Relaxed structures: V6PtIn

In V6PtIn, one Pt atom in 4 was replaced by Pd or Au. All runs used one cell of 32 atoms, in which the atoms and the lattice relaxed.

V6PtIn (Pm-3), relaxed in PBEsol:
{"group": "Pm-3", "cell": {"a": 4.825}, "sites": [["In", "1b", 0.5, 0.5, 0.5], ["Pt", "1a", 0, 0, 0], ["V", "6g", 0, 0.2388, 0.5]]}

V6PtIn (Pm-3), relaxed in HSE06:
{"group": "Pm-3", "cell": {"a": 4.837}, "sites": [["In", "1b", 0.5, 0.5, 0.5], ["Pt", "1a", 0, 0, 0], ["V", "6g", 0, 0.2391, 0.5]]}

V6PtIn (Pm-3), relaxed in HSEsol:
{"group": "Pm-3", "cell": {"a": 4.797}, "sites": [["In", "1b", 0.5, 0.5, 0.5], ["Pt", "1a", 0, 0, 0], ["V", "6g", 0, 0.2395, 0.5]]}

Pd substituting for Pt in V6PtIn (Pm-3), 1 in 4, relaxed in r2SCAN:
{"group": "Im-3", "cell": {"a": 9.716}, "sites": [["In", "8c", 0.25, 0.25, 0.25], ["Pd", "2a", 0, 0, 0], ["Pt", "6b", 0, 0, 0.5], ["V", "24g", 0, 0.1196, 0.251], ["V", "24g", 0, 0.3801, 0.2504]]}

Pd substituting for Pt in V6PtIn (Pm-3), 1 in 4, relaxed in PBEsol:
{"group": "Im-3", "cell": {"a": 9.651}, "sites": [["In", "8c", 0.25, 0.25, 0.25], ["Pd", "2a", 0, 0, 0], ["Pt", "6b", 0, 0, 0.5], ["V", "24g", 0, 0.1191, 0.2509], ["V", "24g", 0, 0.3804, 0.2504]]}

Pd substituting for Pt in V6PtIn (Pm-3), 1 in 4, relaxed in HSE06:
{"group": "Im-3", "cell": {"a": 9.676}, "sites": [["In", "8c", 0.25, 0.25, 0.25], ["Pd", "2a", 0, 0, 0], ["Pt", "6b", 0, 0, 0.5], ["V", "24g", 0, 0.1195, 0.2514], ["V", "24g", 0, 0.3803, 0.2504]]}

Pd substituting for Pt in V6PtIn (Pm-3), 1 in 4, relaxed in HSEsol:
{"group": "Im-3", "cell": {"a": 9.594}, "sites": [["In", "8c", 0.25, 0.25, 0.25], ["Pd", "2a", 0, 0, 0], ["Pt", "6b", 0, 0, 0.5], ["V", "24g", 0, 0.1196, 0.2511], ["V", "24g", 0, 0.38, 0.2504]]}

Au substituting for Pt in V6PtIn (Pm-3), 1 in 4, relaxed in r2SCAN:
{"group": "Im-3", "cell": {"a": 9.731}, "sites": [["Au", "2a", 0, 0, 0], ["In", "8c", 0.25, 0.25, 0.25], ["Pt", "6b", 0, 0, 0.5], ["V", "24g", 0, 0.1202, 0.2534], ["V", "24g", 0, 0.3803, 0.2508]]}

Au substituting for Pt in V6PtIn (Pm-3), 1 in 4, relaxed in PBEsol:
{"group": "Im-3", "cell": {"a": 9.666}, "sites": [["Au", "2a", 0, 0, 0], ["In", "8c", 0.25, 0.25, 0.25], ["Pt", "6b", 0, 0, 0.5], ["V", "24g", 0, 0.12, 0.2532], ["V", "24g", 0, 0.3806, 0.2507]]}

Au substituting for Pt in V6PtIn (Pm-3), 1 in 4, relaxed in HSE06:
{"group": "Im-3", "cell": {"a": 9.693}, "sites": [["Au", "2a", 0, 0, 0], ["In", "8c", 0.25, 0.25, 0.25], ["Pt", "6b", 0, 0, 0.5], ["V", "24g", 0, 0.12, 0.2535], ["V", "24g", 0, 0.3805, 0.2507]]}

Au substituting for Pt in V6PtIn (Pm-3), 1 in 4, relaxed in HSEsol:
{"group": "Im-3", "cell": {"a": 9.611}, "sites": [["Au", "2a", 0, 0, 0], ["In", "8c", 0.25, 0.25, 0.25], ["Pt", "6b", 0, 0, 0.5], ["V", "24g", 0, 0.1203, 0.2533], ["V", "24g", 0, 0.3802, 0.2507]]}
